Relaxed structures: MoSeTe on ZrSSe

In the stack, the two sheets are strained by up to about 3% to share a cell.

The stack (Mo9S7Se16Te9Zr7), relaxed in r2SCAN+rVV10:
48
Lattice="10.0792 0 0 -5.0396 8.7288 0 0 0 24.1316" pbc="T T F"
S 4.318 0.833 7.031
S 0.721 2.077 7.03
S 7.2 3.323 7.031
S 3.601 4.573 7.03
S 0 5.819 7.033
S -3.601 7.067 7.031
S 2.882 8.314 7.031
Zr 0 0 8.387
Zr 6.48 1.248 8.383
Zr 2.88 2.493 8.383
Zr -0.718 3.74 8.384
Zr 5.759 4.988 8.381
Zr 2.161 6.237 8.383
Zr -1.441 7.481 8.384
Se 2.161 0.419 9.979
Se 8.641 1.662 9.982
Se 5.042 2.911 9.982
Se 1.437 4.152 9.976
Se -2.164 5.407 9.975
Se 4.32 6.648 9.981
Se 0.724 7.897 9.969
Te 0.312 2.111 13.642
Te 3.668 2.109 13.643
Te 7.027 2.11 13.643
Te 1.993 5.024 13.649
Te 5.351 5.018 13.641
Te -3.05 7.923 13.647
Te 3.667 7.932 13.645
Te -1.365 5.017 13.651
Te 0.306 7.929 13.657
Mo 0.31 0.17 15.525
Mo 3.667 0.171 15.529
Mo 7.029 0.171 15.528
Mo -1.37 3.078 15.527
Mo 1.99 3.08 15.526
Mo 5.348 3.08 15.526
Mo -3.05 5.987 15.528
Mo 0.311 5.989 15.532
Mo 3.672 5.991 15.527
Se 0.31 2.109 17.155
Se 3.669 2.11 17.156
Se 7.028 2.11 17.156
Se -1.371 5.018 17.157
Se 1.991 5.019 17.157
Se 5.349 5.019 17.156
Se -3.051 7.928 17.156
Se 0.309 7.929 17.158
Se 3.669 7.929 17.156
